Relaxed structures from a DFT study of the aqueous cleavage of the Mo-O bond of MoO2(OH)-OMoO2OH (a cluster model of MoO3) by HF2⁻ with NH4⁺; 3 further explicit waters, its parts already together

They can include metastable forms and fragments. Learned potentials proposed many of the starting structures.

The reactants' complex (2 F, 13 H, 2 Mo, 1 N and 10 O atoms, singlet), relaxed in B3LYP-D4 in a continuum of water:
28
pbc="F F F"
O -1.005 -1.785 1.844
Mo -0.194 -0.433 2.57
O -0.148 -0.664 4.276
O 1.448 -0.341 1.947
O -1.133 1.167 2.171
Mo -1.374 2.415 0.786
O -2.503 3.609 1.266
O -1.965 1.598 -0.675
O 0.153 3.175 0.44
F 1.85 0.318 -1.867
F -4.183 1.72 -1.757
N 2.016 -1.998 -0.331
O -0.57 -0.137 -2.02
O -0.824 -2.376 -0.783
O 2.165 1.508 0.218
H -3.304 1.679 -1.315
H -0.713 -1.034 -1.546
H 2.047 1.022 -0.716
H 1.138 -2.493 -0.56
H 1.906 -1.541 0.596
H 2.155 -1.246 -1.035
H 2.808 -2.647 -0.326
H 0.442 0.086 -1.974
H -1.085 0.564 -1.501
H -1.513 -2.987 -1.087
H -0.993 -2.21 0.18
H 1.443 2.21 0.279
H 1.935 0.821 0.921

The products' complex (2 F, 13 H, 2 Mo, 1 N and 10 O atoms, singlet), relaxed in B3LYP-D4 in a continuum of water:
28
pbc="F F F"
O -0.984 1.907 0.491
Mo -1.03 1.347 2.162
O 0.454 0.266 2.54
O -2.523 0.471 2.42
O -0.955 2.697 3.224
Mo -0.042 -2.637 -0.167
O 0.704 -2.265 -1.672
O -1.608 -1.898 -0.14
O 0.93 -1.929 1.094
F -4.444 -0.471 1.197
F -0.176 -4.507 0.069
N 2.935 -0.15 0.062
O -1.949 0.395 -1.368
O 1.334 1.895 -1.003
O 0.107 0.243 -2.816
H -3.668 -0.101 1.679
H 1.694 2.78 -1.169
H 0.428 -0.647 -2.554
H 2.285 -0.859 0.454
H 2.381 0.653 -0.322
H 3.563 0.184 0.802
H 0.669 0.874 -2.303
H -1.956 -0.502 -0.915
H 0.591 -0.582 2.035
H 3.495 -0.572 -0.686
H -1.636 1.04 -0.643
H 0.542 2.023 -0.429
H -1.141 0.342 -2.041

An intermediate (2 F, 13 H, 2 Mo, 1 N and 10 O atoms, singlet), relaxed in B3LYP-D4 in a continuum of water:
28
pbc="F F F"
O 2.091 3.027 2.685
Mo 1.681 1.551 1.897
O -0.037 1.148 2.228
O 2.684 0.287 2.489
O 1.943 1.738 0.053
Mo 1.883 0.654 -1.538
O 2.526 -0.759 -0.806
O 3.094 1.247 -2.567
O 0.687 -0.488 -2.63
F -0.901 -1.057 2.289
F 0.327 1.897 -1.933
N -1.699 1.756 -0.062
O -0.61 -2.263 -1.307
O -2.458 -1.028 0.039
O 0.915 -2.485 0.715
H -0.507 -0.06 2.282
H 0.063 0.04 -3.156
H 1.598 -1.855 0.401
H -2.158 0.831 -0.166
H -1.015 1.893 -0.832
H -2.398 2.505 -0.065
H -1.181 1.747 0.837
H -1.409 -1.798 -0.887
H -0.116 -1.564 -1.876
H -3.349 -1.408 0.099
H -2.058 -1.116 0.934
H 0.017 -2.447 -0.499
H 0.386 -1.994 1.378
